Relaxed surfaces of InAlTe2 (I-42d)

Miller indices refer to the conventional cell with roughly a = 7.7 Å, c = 8.4 Å. A slab's termination, or an adsorbate's site, needn't be the most stable one. Unless it was free, the lattice is the bulk crystal's, which may come from another functional.

A (101) slab (6 Al, 6 In and 12 Te atoms), relaxed in r2SCAN+rVV10 with the first 10 atoms held:
24
Lattice="7.0097 0 0 2.6981 6.4697 0 0 0 30.5879" pbc="T T F"
Te 6.025 6.351 11.825
In 4.312 2.873 12.967
Te 7.452 1.958 13.691
In 7.816 5.209 14.416
Te 3.947 4.966 15.557
Al 1.614 1.075 15.865
Te 4.134 1.091 16.589
Al 5.118 3.411 17.314
Te 7.638 2.755 17.621
In 8.623 5.747 18.763
Te 6.275 5.512 7.732
In 3.187 4.682 7.857
In 3.587 1.719 9
Te 6.779 2.021 9.623
Al 6.997 4.635 10.028
Te 2.466 4.674 11.002
Al 0.786 0.557 11.516
Te 4.622 4.739 19.488
In 2.983 1.636 20.228
Al 5.69 4.22 21.837
Te 8.293 4.108 21.87
Al 9.296 6.377 22.44
Te 5.025 1.886 22.819
Te 4.689 6.243 23.201

A (310) slab (20 Al, 20 In and 40 Te atoms), relaxed in r2SCAN+rVV10 with the first 24 atoms held:
80
Lattice="8.6978 0 0 0 24.5859 0 0 0 26.633" pbc="T T F"
Te 3.262 8.782 11.556
Te 7.611 21.075 11.556
Al 0 2.459 12.087
In 4.349 2.459 12.087
In 0 14.752 12.087
Al 4.349 14.752 12.087
Te 7.611 8.428 12.618
Te 3.262 20.721 12.618
Te 1.087 11.762 13.14
Te 5.436 24.055 13.14
In 2.174 6.146 13.316
Al 6.523 6.146 13.316
Al 2.174 18.439 13.316
In 6.523 18.439 13.316
Te 1.087 0.531 13.493
Te 5.436 12.824 13.493
Te 7.611 3.865 14.015
Te 3.262 16.158 14.015
Al 0 9.834 14.546
In 4.349 9.834 14.546
In 0 22.127 14.546
Al 4.349 22.127 14.546
Te 3.262 3.511 15.077
Te 7.611 15.804 15.077
In 8.238 24.564 7.305
Te 2.651 1.338 7.497
Te 3.184 5.845 7.661
Te 7.446 18.801 7.782
Te 1.361 21.919 8.025
Te 6.141 8.478 8.302
In 2.176 15.749 8.409
In 7.489 5.567 8.544
Al 2.494 3.612 8.647
Te 5.384 22.841 8.562
Te 0.664 10.587 8.851
Te 8.159 14.405 8.904
Al 2.967 23.75 9.006
In 4.625 19.802 9.279
Al 7.459 16.77 9.41
Al 0.188 20.085 9.541
Al 4.352 7.236 9.631
In 0.408 7.844 9.795
Te 3.458 13.339 10.109
Te 7.405 1.214 10.179
In 6.583 10.82 10.295
Al 2.234 11.105 10.779
Te 5.289 16.874 10.822
Al 6.591 23.368 10.826
Te 1.537 4.153 10.937
Te 1.074 17.892 10.889
Te 5.425 5.3 11.114
In 2.89 23.87 11.682
In 2.89 13.009 14.951
Te 5.425 6.993 15.519
Te 1.537 8.14 15.696
Te 1.074 18.987 15.743
Al 6.591 13.511 15.806
Te 5.289 20.005 15.811
Al 2.234 1.188 15.854
In 6.583 1.473 16.338
Te 7.405 11.079 16.454
Te 3.458 23.54 16.523
In 0.408 4.448 16.838
Al 4.352 5.056 17.002
Al 0.188 16.794 17.092
Al 7.459 20.109 17.223
In 4.625 17.077 17.354
Al 2.967 13.129 17.627
Te 8.159 22.474 17.729
Te 0.664 1.706 17.782
Al 2.494 8.681 17.986
In 7.489 6.726 18.089
Te 5.384 14.038 18.071
In 2.176 21.13 18.224
Te 6.141 3.815 18.331
Te 1.361 14.96 18.608
Te 7.446 18.078 18.851
Te 3.184 6.448 18.972
Te 2.651 10.955 19.136
In 8.238 12.315 19.328

A (101) slab (12 Al, 12 In and 24 Te atoms), relaxed in r2SCAN+rVV10 with the first 22 atoms held:
48
Lattice="7.0097 0 0 1.6135 12.9393 0 0 0 31.7296" pbc="T T F"
In 5.925 0.723 12.242
In 3.227 7.192 12.242
Te 3.591 3.942 12.967
Te 7.903 10.411 12.967
In 6.732 4.857 13.691
In 4.034 11.326 13.691
Te 0.707 1.865 14.833
Te 5.019 8.334 14.833
Al 3.227 2.521 15.14
Al 7.539 8.991 15.14
Te 4.212 0.201 15.865
Te 1.514 6.671 15.865
Al 6.732 0.185 16.589
Al 4.034 6.655 16.589
Te 4.398 4.076 16.897
Te 1.7 10.546 16.897
In 7.539 4.319 18.039
In 4.841 10.789 18.039
Te 0.893 1.068 18.763
Te 5.205 7.538 18.763
In 4.034 1.983 19.488
In 1.336 8.453 19.488
Te 6.626 5.58 6.784
In 5.609 2.695 7.376
In 1.867 7.336 7.92
Te 3.439 4.687 8.95
Te 7.642 11.541 9.049
Al 5.984 5.423 9.234
Al 2.967 11.636 10.007
Te 4.22 9.433 10.108
Te 6.81 3.215 10.465
Al 6.761 9.69 10.702
Al 2.375 3.135 10.784
Te 7.216 7.1 10.845
Te 2.846 0.534 10.945
Te 2.36 5.485 20.708
Te 6.746 12.039 20.883
Al 4.909 6.108 20.969
Al 2.334 12.619 20.957
Te 3.132 10.2 21.479
Te 5.86 3.759 21.568
Al 5.643 9.916 21.726
Al 1.336 3.772 22.495
Te 1.979 1.242 22.609
Te 6.17 7.644 22.761
In 2.461 7.25 23.554
In 4.475 2.609 24.344
Te 2.053 4.521 24.832

A (312) slab (12 Al, 12 In and 24 Te atoms), relaxed in r2SCAN+rVV10 with the first 18 atoms held:
48
Lattice="7.0097 0 0 -3.2271 17.5221 0 0 0 26.8734" pbc="T T F"
Te 5.218 9.331 11.142
Te -1.978 13.329 11.451
In 0.807 2.519 12.594
In 0 6.899 12.594
Al -0.807 11.28 12.594
Al -1.614 15.661 12.594
Te 1.713 10.559 12.666
Te 3.141 5.796 12.975
Te 0.906 15.436 13.283
Te 3.947 1.912 13.591
Al 4.312 4.244 14.734
In 3.505 8.624 14.734
In 2.698 13.005 14.734
Al 1.891 17.385 14.734
Te -2.598 16.664 14.807
Te -1.171 11.902 15.115
Te -0.178 4.019 15.423
Te -0.364 8.018 15.731
Te 5.921 1.149 7.584
Te -0.696 15.652 7.745
In -0.415 9.095 8.201
Te 2.032 11.196 8.426
In -1.407 12.594 8.394
Al -2.513 17.109 8.598
Al -0.138 3.078 8.986
Te 2.386 2.965 9.325
Te 2.092 7.304 9.324
Te 5.82 5.202 9.838
In 0.638 17.485 10.254
Al 3.255 5.213 10.431
Al 2.713 9.612 10.353
In 1.779 13.344 10.65
Te -3.078 17.201 11.096
Te 3.415 5.784 16.727
Al 0.265 10.35 16.796
Al 0.78 5.934 16.948
Te 4.733 0.075 17.267
In -0.3 14.987 17.276
Te 2.741 9.84 17.466
Al 3.712 16.223 17.522
In 2.132 2.071 17.645
Al 4.357 11.841 17.561
Te 2.761 13.837 17.921
In 5.143 3.592 18.409
In 5.166 7.807 18.822
Te -0.64 11.326 19.023
Te -1.765 17.089 19.309
Te 0.243 5.537 19.413

A (102) slab (12 Al, 12 In and 24 Te atoms), relaxed in r2SCAN+rVV10 with the first 16 atoms held:
48
Lattice="7.7748 0 0 0 17.8168 0 0 0 24.375" pbc="T T F"
Te 5.831 6.962 10.965
Te 5.271 2.019 11.239
In 0 4.246 11.239
Al 0 8.7 11.239
Te 6.391 10.927 11.239
Al 0 13.154 11.239
In 0 17.609 11.239
Te 5.831 14.893 11.512
Te 1.944 12.477 12.863
Al 3.887 0.853 13.136
In 3.887 5.308 13.136
Te 1.384 7.535 13.136
In 3.887 9.762 13.136
Al 3.887 14.216 13.136
Te 2.503 16.443 13.136
Te 1.944 2.592 13.41
Te 5.07 13.526 7.172
Te 4.999 9.084 7.425
In 7.325 11.403 7.416
Te 5.713 3.708 7.689
Te 6.013 17.332 7.719
In 7.351 7 7.884
Al 6.463 14.969 8.708
Al 6.887 1.712 8.756
Te 1.747 1.465 8.862
Te 1.139 14.147 9.136
Al 3.744 3.23 9.333
Al 3.877 7.709 9.281
In 3.879 11.67 9.287
Te 1.688 9.205 9.379
Te 2.494 5.466 9.611
In 3.444 16.638 9.673
In 7.331 10.733 14.702
Te 6.382 4.087 14.764
Te 5.576 0.349 14.996
Al 7.632 6.323 15.042
Al 7.764 1.845 15.094
In 7.766 15.7 15.088
Te 5.027 13.224 15.239
Te 5.634 8.088 15.513
Al 3 7.842 15.619
Al 2.576 12.402 15.667
In 3.463 2.554 16.491
Te 1.826 5.846 16.686
Te 2.126 10.039 16.656
Te 1.111 0.47 16.95
In 3.438 15.968 16.959
Te 1.182 13.844 17.203

A (111) slab (10 Al, 10 In and 20 Te atoms), relaxed in r2SCAN+rVV10 with the first 13 atoms held:
40
Lattice="10.9952 0 0 5.4976 10.2896 0 0 0 25.7114" pbc="T T F"
Te 5.102 3.654 11.324
Al 2.749 4.784 11.571
In 8.246 4.784 11.571
Te 7.851 0.77 11.817
Te 3.144 0.347 12.486
Al 5.498 1.478 12.732
In 10.995 1.478 12.732
Te 5.893 7.753 12.979
Te 10.599 7.33 13.648
Al 8.246 8.461 13.894
In 13.744 8.461 13.894
Te 13.348 4.446 14.141
Te 8.642 4.023 14.81
Te 2.364 2.656 7.236
In 5.405 3.425 8.03
Te 8.898 3.46 7.971
Te 6.016 0.247 8.293
In 2.88 0.188 8.656
Al 11.267 2.674 8.668
Al 8.235 1.201 8.99
Te 16.06 10.286 9.036
Te 7.015 6.673 9.244
In 9.808 8.186 10.154
Al 5.165 7.951 10.328
Te 13.681 7.273 10.789
Te 11.4 3.975 10.925
Al 8.38 1.495 14.422
In 5.578 4.459 15.04
Al 10.939 5.16 15.029
Te 5.913 1.286 15.296
Al 5.454 8.539 15.58
In 2.567 1.374 15.868
Te 10.234 0.697 16.055
Te 7.892 8.34 16.481
In 11.45 8.361 16.75
Al 2.713 5.021 16.918
Te 14.812 7.362 17.257
Te 11.221 5.268 17.594
In 6.202 5.369 18.098
Te 4.003 3.241 18.152
